Relaxed structures from a DFT study of the reaction Si2H6(g) → Si2H5* + H* (dissociative adsorption; Si2H5 goes to the Sb atom and H to the Si atom) at the two atoms of one dimer (bare Si and bare Sb) on clean Si(001)-2×1

They can include metastable forms and reference structures, such as a clean host or a free molecule. Learned potentials proposed many of the starting structures, and made any amorphous part.

A slab (H32SbSi111, net moment 1 μB), relaxed in r2SCAN+rVV10 with the first 64 atoms held:
144
Lattice="15.3748 0 0 0 15.3748 0 0 0 27.5" pbc="T T F"
H 1.922 0.789 6
H 5.766 0.789 6
H 9.609 0.789 6
H 13.453 0.789 6
H 1.922 3.055 6
H 5.766 3.055 6
H 9.609 3.055 6
H 13.453 3.055 6
H 1.922 4.633 6
H 5.766 4.633 6
H 9.609 4.633 6
H 13.453 4.633 6
H 1.922 6.899 6
H 5.766 6.899 6
H 9.609 6.899 6
H 13.453 6.899 6
H 1.922 8.476 6
H 5.766 8.476 6
H 9.609 8.476 6
H 13.453 8.476 6
H 1.922 10.742 6
H 5.766 10.742 6
H 9.609 10.742 6
H 13.453 10.742 6
H 1.922 12.32 6
H 5.766 12.32 6
H 9.609 12.32 6
H 13.453 12.32 6
H 1.922 14.586 6
H 5.766 14.586 6
H 9.609 14.586 6
H 13.453 14.586 6
Si 1.922 1.922 6.968
Si 5.766 1.922 6.968
Si 9.609 1.922 6.968
Si 13.453 1.922 6.968
Si 1.922 5.766 6.968
Si 5.766 5.766 6.968
Si 9.609 5.766 6.968
Si 13.453 5.766 6.968
Si 1.922 9.609 6.968
Si 5.766 9.609 6.968
Si 9.609 9.609 6.968
Si 13.453 9.609 6.968
Si 1.922 13.453 6.968
Si 5.766 13.453 6.968
Si 9.609 13.453 6.968
Si 13.453 13.453 6.968
Si 0 1.922 8.327
Si 3.844 1.922 8.327
Si 7.687 1.922 8.327
Si 11.531 1.922 8.327
Si 0 5.766 8.327
Si 3.844 5.766 8.327
Si 7.687 5.766 8.327
Si 11.531 5.766 8.327
Si 0 9.609 8.327
Si 3.844 9.609 8.327
Si 7.687 9.609 8.327
Si 11.531 9.609 8.327
Si 0 13.453 8.327
Si 3.844 13.453 8.327
Si 7.687 13.453 8.327
Si 11.531 13.453 8.327
Si 3.909 0 9.681
Si 7.674 0 9.684
Si 11.598 0 9.68
Si 15.361 0 9.686
Si 3.862 3.843 9.684
Si 7.633 3.844 9.689
Si 11.544 3.843 9.687
Si 15.314 3.841 9.679
Si 3.905 7.687 9.682
Si 7.657 7.687 9.678
Si 11.586 7.687 9.682
Si 15.357 7.687 9.685
Si 3.862 11.532 9.684
Si 7.633 11.531 9.689
Si 11.545 11.532 9.687
Si 15.314 11.534 9.679
Si 1.956 0.001 10.94
Si 9.645 -0.001 10.937
Si 1.892 3.844 10.938
Si 1.95 7.688 10.941
Si 9.622 7.686 10.929
Si 1.892 11.532 10.939
Si 9.585 3.847 10.964
Si 9.586 11.525 10.963
Si 5.795 0 11.139
Si 13.484 0 11.142
Si 5.739 3.843 11.141
Si 13.427 3.834 11.133
Si 5.787 7.688 11.143
Si 13.475 7.688 11.137
Si 5.739 11.532 11.14
Si 13.427 11.541 11.133
Si 1.923 1.923 12.267
Si 9.616 1.913 12.276
Si 1.918 5.765 12.266
Si 9.576 5.787 12.269
Si 1.921 9.611 12.267
Si 9.576 9.586 12.269
Si 1.924 13.453 12.267
Si 9.615 13.459 12.274
Si 5.764 1.919 12.548
Si 5.763 5.762 12.549
Si 13.468 5.757 12.534
Si 5.764 9.613 12.548
Si 13.468 9.618 12.534
Si 5.765 13.456 12.548
Si 13.452 1.919 12.554
Si 13.453 13.456 12.555
Si 11.42 5.779 13.741
Si 11.42 9.597 13.741
Si 3.738 1.816 13.804
Si 11.43 1.784 13.818
Si 0.108 2.028 13.803
Si 7.791 2.014 13.804
Si 0.107 5.652 13.806
Si 7.794 5.691 13.791
Si 3.735 5.873 13.799
Si 3.737 9.504 13.8
Si 0.108 9.721 13.805
Si 7.794 9.685 13.792
Si 0.109 13.345 13.803
Si 7.792 13.362 13.801
Si 3.738 13.561 13.804
Si 11.429 13.591 13.817
Si 0.996 -0.001 14.535
Si 8.688 0.001 14.549
Si 2.849 3.844 14.536
Si 10.509 3.788 14.52
Si 0.986 7.687 14.535
Si 2.855 11.532 14.54
Si 10.507 11.588 14.52
Si 8.307 7.688 14.9
Si 8.3 3.849 15.22
Si 8.298 11.528 15.22
Si 3.218 0.001 15.263
Si 10.912 0 15.3
Si 0.626 3.839 15.267
Si 3.209 7.688 15.256
Si 0.629 11.534 15.266
Sb 10.897 7.688 15.455

A slab (H38SbSi113, net moment 1 μB), relaxed in r2SCAN+rVV10 with the first 64 atoms held:
152
Lattice="15.3748 0 0 0 15.3748 0 0 0 27.5" pbc="T T F"
H 1.922 0.789 6
H 5.766 0.789 6
H 9.609 0.789 6
H 13.453 0.789 6
H 1.922 3.055 6
H 5.766 3.055 6
H 9.609 3.055 6
H 13.453 3.055 6
H 1.922 4.633 6
H 5.766 4.633 6
H 9.609 4.633 6
H 13.453 4.633 6
H 1.922 6.899 6
H 5.766 6.899 6
H 9.609 6.899 6
H 13.453 6.899 6
H 1.922 8.476 6
H 5.766 8.476 6
H 9.609 8.476 6
H 13.453 8.476 6
H 1.922 10.742 6
H 5.766 10.742 6
H 9.609 10.742 6
H 13.453 10.742 6
H 1.922 12.32 6
H 5.766 12.32 6
H 9.609 12.32 6
H 13.453 12.32 6
H 1.922 14.586 6
H 5.766 14.586 6
H 9.609 14.586 6
H 13.453 14.586 6
Si 1.922 1.922 6.968
Si 5.766 1.922 6.968
Si 9.609 1.922 6.968
Si 13.453 1.922 6.968
Si 1.922 5.766 6.968
Si 5.766 5.766 6.968
Si 9.609 5.766 6.968
Si 13.453 5.766 6.968
Si 1.922 9.609 6.968
Si 5.766 9.609 6.968
Si 9.609 9.609 6.968
Si 13.453 9.609 6.968
Si 1.922 13.453 6.968
Si 5.766 13.453 6.968
Si 9.609 13.453 6.968
Si 13.453 13.453 6.968
Si 0 1.922 8.327
Si 3.844 1.922 8.327
Si 7.687 1.922 8.327
Si 11.531 1.922 8.327
Si 0 5.766 8.327
Si 3.844 5.766 8.327
Si 7.687 5.766 8.327
Si 11.531 5.766 8.327
Si 0 9.609 8.327
Si 3.844 9.609 8.327
Si 7.687 9.609 8.327
Si 11.531 9.609 8.327
Si 0 13.453 8.327
Si 3.844 13.453 8.327
Si 7.687 13.453 8.327
Si 11.531 13.453 8.327
Si 3.907 0 9.685
Si 7.676 0 9.692
Si 11.587 0 9.691
Si 15.361 0 9.687
Si 3.861 3.843 9.684
Si 7.635 3.844 9.689
Si 11.549 3.843 9.686
Si 15.323 3.842 9.68
Si 3.897 7.687 9.679
Si 7.654 7.687 9.672
Si 11.588 7.687 9.677
Si 15.357 7.686 9.679
Si 3.86 11.532 9.683
Si 7.634 11.531 9.689
Si 11.546 11.531 9.686
Si 15.319 11.534 9.678
Si 1.953 0 10.948
Si 1.898 3.841 10.949
Si 1.944 7.685 10.942
Si 9.62 7.688 10.917
Si 1.895 11.536 10.944
Si 9.638 -0.001 10.968
Si 9.59 3.841 10.96
Si 9.588 11.532 10.965
Si 5.795 -0.001 11.144
Si 13.483 0 11.142
Si 5.739 3.835 11.137
Si 13.433 3.83 11.129
Si 5.783 7.687 11.133
Si 13.478 7.686 11.129
Si 5.738 11.541 11.136
Si 13.431 11.545 11.128
Si 9.6 5.789 12.246
Si 1.924 1.921 12.275
Si 9.608 1.925 12.297
Si 1.924 5.767 12.269
Si 1.916 9.608 12.257
Si 9.598 9.584 12.252
Si 9.61 13.449 12.301
Si 1.923 13.454 12.276
Si 5.753 5.762 12.532
Si 13.484 5.757 12.52
Si 5.749 9.614 12.529
Si 13.481 9.618 12.517
Si 5.765 1.919 12.554
Si 13.46 1.92 12.552
Si 5.764 13.455 12.556
Si 13.458 13.455 12.551
Si 11.438 5.761 13.719
Si 11.439 9.615 13.722
Si 3.74 1.813 13.806
Si 11.439 1.797 13.814
Si 0.11 2.025 13.804
Si 7.786 2.02 13.817
Si 7.796 5.634 13.754
Si 0.113 5.65 13.803
Si 3.737 5.866 13.799
Si 3.726 9.513 13.782
Si 0.109 9.724 13.796
Si 7.789 9.739 13.758
Si 0.108 13.349 13.805
Si 7.786 13.354 13.818
Si 3.738 13.56 13.807
Si 11.44 13.578 13.816
Si 0.987 -0.001 14.54
Si 2.86 3.839 14.537
Si 10.531 3.791 14.539
Si 0.965 7.689 14.523
Si 2.852 11.537 14.534
Si 10.538 11.584 14.546
Si 8.665 0 14.558
Si 8.421 7.686 14.664
Si 3.195 7.697 15.232
Si 3.212 0 15.263
Si 10.895 0.001 15.266
Si 0.636 3.838 15.264
Si 8.306 3.855 15.259
Si 0.626 11.532 15.263
Si 8.31 11.517 15.258
Sb 10.946 7.688 15.423
H 7.837 7.797 16.333
H 5.894 6.38 16.445
H 5.24 10.155 16.416
Si 6.613 7.405 17.231
Si 5.532 9.433 17.678
H 7.286 6.793 18.403
H 4.286 9.145 18.428
H 6.459 10.231 18.518

A slab (H38SbSi113, net moment 1 μB), relaxed in r2SCAN+rVV10 with the first 64 atoms held:
152
Lattice="15.3748 0 0 0 15.3748 0 0 0 27.5" pbc="T T F"
H 1.922 0.789 6
H 5.766 0.789 6
H 9.609 0.789 6
H 13.453 0.789 6
H 1.922 3.055 6
H 5.766 3.055 6
H 9.609 3.055 6
H 13.453 3.055 6
H 1.922 4.633 6
H 5.766 4.633 6
H 9.609 4.633 6
H 13.453 4.633 6
H 1.922 6.899 6
H 5.766 6.899 6
H 9.609 6.899 6
H 13.453 6.899 6
H 1.922 8.476 6
H 5.766 8.476 6
H 9.609 8.476 6
H 13.453 8.476 6
H 1.922 10.742 6
H 5.766 10.742 6
H 9.609 10.742 6
H 13.453 10.742 6
H 1.922 12.32 6
H 5.766 12.32 6
H 9.609 12.32 6
H 13.453 12.32 6
H 1.922 14.586 6
H 5.766 14.586 6
H 9.609 14.586 6
H 13.453 14.586 6
Si 1.922 1.922 6.968
Si 5.766 1.922 6.968
Si 9.609 1.922 6.968
Si 13.453 1.922 6.968
Si 1.922 5.766 6.968
Si 5.766 5.766 6.968
Si 9.609 5.766 6.968
Si 13.453 5.766 6.968
Si 1.922 9.609 6.968
Si 5.766 9.609 6.968
Si 9.609 9.609 6.968
Si 13.453 9.609 6.968
Si 1.922 13.453 6.968
Si 5.766 13.453 6.968
Si 9.609 13.453 6.968
Si 13.453 13.453 6.968
Si 0 1.922 8.327
Si 3.844 1.922 8.327
Si 7.687 1.922 8.327
Si 11.531 1.922 8.327
Si 0 5.766 8.327
Si 3.844 5.766 8.327
Si 7.687 5.766 8.327
Si 11.531 5.766 8.327
Si 0 9.609 8.327
Si 3.844 9.609 8.327
Si 7.687 9.609 8.327
Si 11.531 9.609 8.327
Si 0 13.453 8.327
Si 3.844 13.453 8.327
Si 7.687 13.453 8.327
Si 11.531 13.453 8.327
Si 3.904 0 9.683
Si 7.671 0.001 9.686
Si 11.596 0 9.681
Si 3.862 3.843 9.684
Si 7.632 3.844 9.688
Si 11.546 3.842 9.685
Si 15.315 3.842 9.676
Si 3.901 7.687 9.685
Si 7.655 7.687 9.679
Si 11.587 7.688 9.681
Si 15.36 7.688 9.685
Si 3.863 11.531 9.684
Si 7.632 11.531 9.69
Si 11.547 11.532 9.687
Si 15.318 11.534 9.68
Si 15.358 15.373 9.683
Si 9.643 0.003 10.94
Si 1.891 3.842 10.936
Si 9.623 7.69 10.927
Si 1.896 11.529 10.943
Si 1.948 15.372 10.942
Si 9.587 3.848 10.959
Si 1.948 7.683 10.95
Si 9.587 11.528 10.962
Si 5.791 0.002 11.142
Si 13.483 0 11.14
Si 5.74 3.843 11.14
Si 13.429 3.833 11.128
Si 5.785 7.686 11.146
Si 13.478 7.688 11.133
Si 5.739 11.532 11.143
Si 13.43 11.542 11.131
Si 1.915 1.919 12.256
Si 9.614 1.92 12.279
Si 1.922 5.758 12.269
Si 9.583 5.787 12.261
Si 1.922 9.609 12.274
Si 9.578 9.589 12.267
Si 1.923 13.451 12.27
Si 9.615 13.461 12.276
Si 13.462 1.919 12.548
Si 13.482 5.756 12.525
Si 13.472 9.62 12.529
Si 5.762 13.456 12.55
Si 5.756 1.923 12.55
Si 5.76 5.76 12.552
Si 5.762 9.612 12.552
Si 13.457 13.457 12.553
Si 11.434 5.782 13.726
Si 11.425 9.602 13.734
Si 3.71 1.829 13.772
Si 11.439 1.785 13.812
Si 0.111 2.043 13.804
Si 7.786 2.016 13.805
Si 0.111 5.633 13.807
Si 7.801 5.693 13.78
Si 3.722 5.851 13.79
Si 3.738 9.5 13.811
Si 0.107 9.718 13.807
Si 7.796 9.69 13.791
Si 0.111 13.349 13.805
Si 7.79 13.362 13.803
Si 3.737 13.562 13.809
Si 11.433 13.592 13.815
Si 0.99 0.011 14.526
Si 8.686 0.002 14.547
Si 10.532 3.791 14.513
Si 0.974 7.673 14.521
Si 2.853 11.531 14.542
Si 10.51 11.59 14.518
Si 2.909 3.837 14.695
Si 8.324 7.69 14.883
Si 3.213 0.019 15.243
Si 8.319 3.856 15.211
Si 3.193 7.67 15.24
Si 8.3 11.529 15.224
Si 10.911 0.003 15.293
Si 0.587 3.837 15.318
Si 0.628 11.533 15.265
Sb 10.908 7.688 15.442
H 5.536 2.565 16.306
H 3.516 3.903 16.367
H 6.157 6.264 16.449
Si 4.788 3.5 17.174
Si 5.837 5.525 17.694
H 4.201 2.784 18.332
H 7.073 5.227 18.458
H 4.9 6.311 18.533

A slab (H38SbSi113, net moment 1 μB), relaxed in r2SCAN+rVV10 with the first 64 atoms held:
152
Lattice="15.3748 0 0 0 15.3748 0 0 0 27.5" pbc="T T F"
H 1.922 0.789 6
H 5.766 0.789 6
H 9.609 0.789 6
H 13.453 0.789 6
H 1.922 3.055 6
H 5.766 3.055 6
H 9.609 3.055 6
H 13.453 3.055 6
H 1.922 4.633 6
H 5.766 4.633 6
H 9.609 4.633 6
H 13.453 4.633 6
H 1.922 6.899 6
H 5.766 6.899 6
H 9.609 6.899 6
H 13.453 6.899 6
H 1.922 8.476 6
H 5.766 8.476 6
H 9.609 8.476 6
H 13.453 8.476 6
H 1.922 10.742 6
H 5.766 10.742 6
H 9.609 10.742 6
H 13.453 10.742 6
H 1.922 12.32 6
H 5.766 12.32 6
H 9.609 12.32 6
H 13.453 12.32 6
H 1.922 14.586 6
H 5.766 14.586 6
H 9.609 14.586 6
H 13.453 14.586 6
Si 1.922 1.922 6.968
Si 5.766 1.922 6.968
Si 9.609 1.922 6.968
Si 13.453 1.922 6.968
Si 1.922 5.766 6.968
Si 5.766 5.766 6.968
Si 9.609 5.766 6.968
Si 13.453 5.766 6.968
Si 1.922 9.609 6.968
Si 5.766 9.609 6.968
Si 9.609 9.609 6.968
Si 13.453 9.609 6.968
Si 1.922 13.453 6.968
Si 5.766 13.453 6.968
Si 9.609 13.453 6.968
Si 13.453 13.453 6.968
Si 0 1.922 8.327
Si 3.844 1.922 8.327
Si 7.687 1.922 8.327
Si 11.531 1.922 8.327
Si 0 5.766 8.327
Si 3.844 5.766 8.327
Si 7.687 5.766 8.327
Si 11.531 5.766 8.327
Si 0 9.609 8.327
Si 3.844 9.609 8.327
Si 7.687 9.609 8.327
Si 11.531 9.609 8.327
Si 0 13.453 8.327
Si 3.844 13.453 8.327
Si 7.687 13.453 8.327
Si 11.531 13.453 8.327
Si 3.907 0 9.683
Si 7.676 0 9.69
Si 11.586 -0.001 9.691
Si 15.358 0 9.687
Si 3.86 3.843 9.683
Si 7.634 3.845 9.689
Si 11.544 3.845 9.689
Si 15.317 3.842 9.679
Si 3.898 7.687 9.679
Si 7.654 7.687 9.671
Si 11.588 7.686 9.678
Si 15.358 7.687 9.682
Si 3.862 11.532 9.682
Si 7.637 11.531 9.689
Si 11.552 11.532 9.684
Si 15.321 11.533 9.68
Si 1.952 -0.001 10.945
Si 1.894 3.84 10.943
Si 1.947 7.687 10.945
Si 9.62 7.687 10.917
Si 1.897 11.533 10.945
Si 9.636 0.001 10.969
Si 9.585 3.847 10.967
Si 9.595 11.538 10.959
Si 5.795 -0.001 11.141
Si 13.48 -0.001 11.144
Si 5.738 3.834 11.135
Si 13.429 3.83 11.132
Si 5.783 7.686 11.131
Si 13.478 7.686 11.132
Si 5.74 11.54 11.134
Si 13.433 11.544 11.132
Si 9.61 9.591 12.238
Si 1.919 1.921 12.27
Si 9.608 1.926 12.298
Si 1.919 5.763 12.266
Si 9.591 5.796 12.258
Si 1.927 9.609 12.268
Si 1.923 13.453 12.271
Si 9.611 13.451 12.302
Si 5.749 5.76 12.531
Si 13.479 5.756 12.525
Si 5.754 9.612 12.526
Si 13.484 9.616 12.524
Si 5.765 1.918 12.552
Si 13.454 1.919 12.554
Si 5.765 13.455 12.552
Si 13.456 13.454 12.555
Si 11.432 5.761 13.725
Si 11.437 9.614 13.72
Si 7.803 9.738 13.732
Si 3.736 1.81 13.8
Si 11.435 1.795 13.818
Si 0.107 2.02 13.804
Si 7.786 2.017 13.813
Si 0.11 5.649 13.805
Si 7.782 5.633 13.769
Si 3.733 5.863 13.795
Si 3.741 9.509 13.8
Si 0.116 9.72 13.804
Si 0.11 13.347 13.804
Si 7.785 13.355 13.814
Si 3.739 13.561 13.802
Si 11.436 13.575 13.817
Si 2.853 3.836 14.532
Si 10.525 3.789 14.539
Si 0.978 7.683 14.526
Si 2.86 11.536 14.538
Si 0.995 15.371 14.537
Si 10.55 11.579 14.563
Si 8.663 15.373 14.558
Si 8.41 7.693 14.661
Si 3.203 7.684 15.241
Si 8.307 11.513 15.246
Si 3.219 -0.001 15.262
Si 10.891 -0.001 15.272
Si 0.632 3.835 15.261
Si 8.303 3.847 15.26
Si 0.634 11.532 15.264
Sb 10.933 7.688 15.424
H 7.737 7.677 16.299
H 5.908 9.251 16.445
Si 6.854 8.504 17.303
H 6.162 7.396 18.005
H 9.657 9.823 17.97
Si 8.33 9.76 18.623
H 7.761 11.11 18.825
H 8.459 9.053 19.925

A slab (H38SbSi113, net moment 1 μB), relaxed in r2SCAN+rVV10 with the first 64 atoms held:
152
Lattice="15.3748 0 0 0 15.3748 0 0 0 27.5" pbc="T T F"
H 1.922 0.789 6
H 5.766 0.789 6
H 9.609 0.789 6
H 13.453 0.789 6
H 1.922 3.055 6
H 5.766 3.055 6
H 9.609 3.055 6
H 13.453 3.055 6
H 1.922 4.633 6
H 5.766 4.633 6
H 9.609 4.633 6
H 13.453 4.633 6
H 1.922 6.899 6
H 5.766 6.899 6
H 9.609 6.899 6
H 13.453 6.899 6
H 1.922 8.476 6
H 5.766 8.476 6
H 9.609 8.476 6
H 13.453 8.476 6
H 1.922 10.742 6
H 5.766 10.742 6
H 9.609 10.742 6
H 13.453 10.742 6
H 1.922 12.32 6
H 5.766 12.32 6
H 9.609 12.32 6
H 13.453 12.32 6
H 1.922 14.586 6
H 5.766 14.586 6
H 9.609 14.586 6
H 13.453 14.586 6
Si 1.922 1.922 6.968
Si 5.766 1.922 6.968
Si 9.609 1.922 6.968
Si 13.453 1.922 6.968
Si 1.922 5.766 6.968
Si 5.766 5.766 6.968
Si 9.609 5.766 6.968
Si 13.453 5.766 6.968
Si 1.922 9.609 6.968
Si 5.766 9.609 6.968
Si 9.609 9.609 6.968
Si 13.453 9.609 6.968
Si 1.922 13.453 6.968
Si 5.766 13.453 6.968
Si 9.609 13.453 6.968
Si 13.453 13.453 6.968
Si 0 1.922 8.327
Si 3.844 1.922 8.327
Si 7.687 1.922 8.327
Si 11.531 1.922 8.327
Si 0 5.766 8.327
Si 3.844 5.766 8.327
Si 7.687 5.766 8.327
Si 11.531 5.766 8.327
Si 0 9.609 8.327
Si 3.844 9.609 8.327
Si 7.687 9.609 8.327
Si 11.531 9.609 8.327
Si 0 13.453 8.327
Si 3.844 13.453 8.327
Si 7.687 13.453 8.327
Si 11.531 13.453 8.327
Si 3.91 -0.001 9.682
Si 11.586 0.001 9.691
Si 15.355 0.001 9.692
Si 3.867 3.843 9.685
Si 7.637 3.845 9.692
Si 11.543 3.842 9.69
Si 15.319 3.841 9.679
Si 3.905 7.688 9.678
Si 7.655 7.687 9.675
Si 11.58 7.686 9.68
Si 15.357 7.687 9.684
Si 3.865 11.533 9.681
Si 7.628 11.531 9.683
Si 11.546 11.531 9.682
Si 15.321 11.535 9.675
Si 7.677 15.372 9.689
Si 1.956 0.002 10.942
Si 1.897 3.84 10.939
Si 1.952 7.686 10.938
Si 9.618 7.668 10.93
Si 1.898 11.537 10.937
Si 9.583 11.529 10.949
Si 9.637 0.007 10.966
Si 9.588 3.835 10.973
Si 5.796 0.005 11.14
Si 5.742 3.841 11.143
Si 13.433 3.823 11.131
Si 5.786 7.685 11.14
Si 13.469 7.681 11.13
Si 5.738 11.537 11.139
Si 13.433 11.555 11.122
Si 13.476 0.01 11.152
Si 9.558 9.586 12.236
Si 1.928 1.922 12.272
Si 9.62 1.917 12.312
Si 1.932 5.763 12.263
Si 9.574 5.774 12.272
Si 1.93 9.613 12.255
Si 9.602 13.446 12.283
Si 1.924 13.454 12.269
Si 5.777 5.764 12.547
Si 13.485 5.75 12.525
Si 5.76 9.615 12.54
Si 13.5 9.624 12.502
Si 5.767 13.458 12.549
Si 5.784 1.919 12.553
Si 13.437 1.925 12.576
Si 13.453 13.46 12.558
Si 11.429 5.604 13.701
Si 11.435 9.72 13.662
Si 3.754 1.816 13.798
Si 11.406 1.862 13.832
Si 0.108 2.026 13.802
Si 7.793 2.057 13.835
Si 0.123 5.642 13.794
Si 7.804 5.657 13.803
Si 3.746 5.876 13.798
Si 3.735 9.503 13.801
Si 0.126 9.722 13.787
Si 7.795 9.7 13.785
Si 0.11 13.346 13.806
Si 7.789 13.372 13.81
Si 3.742 13.561 13.804
Si 11.432 13.616 13.826
Si 1.002 0.001 14.536
Si 8.665 0.029 14.55
Si 2.872 3.844 14.534
Si 0.975 7.681 14.545
Si 2.854 11.533 14.537
Si 10.464 11.649 14.538
Si 10.621 3.789 14.901
Si 8.152 7.686 14.95
Sb 10.795 7.692 15.114
Si 3.226 0.004 15.259
Si 10.889 0.034 15.257
Si 0.647 3.836 15.26
Si 8.257 3.866 15.322
Si 3.213 7.687 15.269
Si 0.625 11.527 15.266
Si 8.257 11.53 15.251
H 7.723 7.702 16.38
H 14.801 8.023 16.52
H 14.039 5.757 16.93
Si 14.012 7.148 17.443
Si 11.794 7.888 17.478
H 11.649 9.319 17.846
H 10.949 7.049 18.364
H 14.611 7.214 18.798

A slab (H38SbSi113, net moment 1 μB), relaxed in r2SCAN+rVV10 with the first 64 atoms held:
152
Lattice="15.3748 0 0 0 15.3748 0 0 0 27.5" pbc="T T F"
H 1.922 0.789 6
H 5.766 0.789 6
H 9.609 0.789 6
H 13.453 0.789 6
H 1.922 3.055 6
H 5.766 3.055 6
H 9.609 3.055 6
H 13.453 3.055 6
H 1.922 4.633 6
H 5.766 4.633 6
H 9.609 4.633 6
H 13.453 4.633 6
H 1.922 6.899 6
H 5.766 6.899 6
H 9.609 6.899 6
H 13.453 6.899 6
H 1.922 8.476 6
H 5.766 8.476 6
H 9.609 8.476 6
H 13.453 8.476 6
H 1.922 10.742 6
H 5.766 10.742 6
H 9.609 10.742 6
H 13.453 10.742 6
H 1.922 12.32 6
H 5.766 12.32 6
H 9.609 12.32 6
H 13.453 12.32 6
H 1.922 14.586 6
H 5.766 14.586 6
H 9.609 14.586 6
H 13.453 14.586 6
Si 1.922 1.922 6.968
Si 5.766 1.922 6.968
Si 9.609 1.922 6.968
Si 13.453 1.922 6.968
Si 1.922 5.766 6.968
Si 5.766 5.766 6.968
Si 9.609 5.766 6.968
Si 13.453 5.766 6.968
Si 1.922 9.609 6.968
Si 5.766 9.609 6.968
Si 9.609 9.609 6.968
Si 13.453 9.609 6.968
Si 1.922 13.453 6.968
Si 5.766 13.453 6.968
Si 9.609 13.453 6.968
Si 13.453 13.453 6.968
Si 0 1.922 8.327
Si 3.844 1.922 8.327
Si 7.687 1.922 8.327
Si 11.531 1.922 8.327
Si 0 5.766 8.327
Si 3.844 5.766 8.327
Si 7.687 5.766 8.327
Si 11.531 5.766 8.327
Si 0 9.609 8.327
Si 3.844 9.609 8.327
Si 7.687 9.609 8.327
Si 11.531 9.609 8.327
Si 0 13.453 8.327
Si 3.844 13.453 8.327
Si 7.687 13.453 8.327
Si 11.531 13.453 8.327
Si 3.906 0 9.683
Si 7.674 -0.001 9.689
Si 11.585 0 9.692
Si 15.356 0 9.69
Si 3.869 3.841 9.682
Si 7.639 3.844 9.691
Si 11.545 3.844 9.688
Si 15.323 3.841 9.678
Si 3.902 7.688 9.679
Si 7.653 7.688 9.672
Si 11.582 7.687 9.679
Si 15.36 7.688 9.683
Si 3.862 11.532 9.683
Si 7.632 11.531 9.687
Si 11.544 11.531 9.686
Si 15.322 11.534 9.677
Si 1.952 -0.001 10.946
Si 1.903 3.835 10.938
Si 1.951 7.686 10.942
Si 9.617 7.684 10.923
Si 1.896 11.532 10.943
Si 9.634 0.002 10.966
Si 9.591 3.842 10.971
Si 9.586 11.533 10.96
Si 5.794 0 11.14
Si 13.477 0.003 11.148
Si 5.743 3.836 11.14
Si 13.434 3.825 11.127
Si 5.785 7.687 11.138
Si 13.473 7.687 11.129
Si 5.738 11.538 11.139
Si 13.433 11.553 11.124
Si 9.563 9.588 12.244
Si 1.923 1.92 12.274
Si 9.611 1.921 12.303
Si 1.937 5.758 12.255
Si 9.575 5.787 12.257
Si 1.926 9.609 12.267
Si 1.917 13.452 12.271
Si 9.602 13.452 12.295
Si 5.77 5.761 12.539
Si 13.502 5.754 12.516
Si 5.76 9.615 12.539
Si 13.502 9.624 12.51
Si 5.773 1.915 12.552
Si 13.451 1.924 12.564
Si 5.763 13.457 12.552
Si 13.451 13.456 12.558
Si 11.443 5.654 13.686
Si 11.438 9.728 13.668
Si 3.745 1.808 13.8
Si 11.425 1.809 13.82
Si 0.109 2.03 13.807
Si 7.788 2.025 13.822
Si 0.135 5.646 13.787
Si 7.801 5.674 13.788
Si 3.746 5.869 13.791
Si 3.738 9.504 13.802
Si 0.121 9.723 13.808
Si 7.794 9.702 13.782
Si 0.106 13.347 13.806
Si 7.783 13.364 13.816
Si 3.735 13.557 13.802
Si 11.428 13.597 13.819
Si 0.989 0.001 14.539
Si 2.874 3.838 14.529
Si 0.987 7.683 14.533
Si 2.853 11.53 14.538
Si 8.665 0.006 14.559
Si 10.479 11.635 14.565
Si 10.52 3.769 14.651
Si 8.143 7.691 14.948
Sb 10.78 7.703 15.129
Si 10.893 0.011 15.27
Si 0.652 3.843 15.261
Si 8.261 3.861 15.276
Si 3.217 7.681 15.257
Si 0.627 11.535 15.272
Si 8.257 11.522 15.258
Si 3.212 15.372 15.258
H 7.706 7.695 16.375
H 13.528 5.338 16.712
H 14.739 7.441 16.653
Si 13.774 6.611 17.432
Si 11.742 7.759 17.519
H 11.846 9.195 17.876
H 10.734 7.092 18.381
H 14.318 6.348 18.786
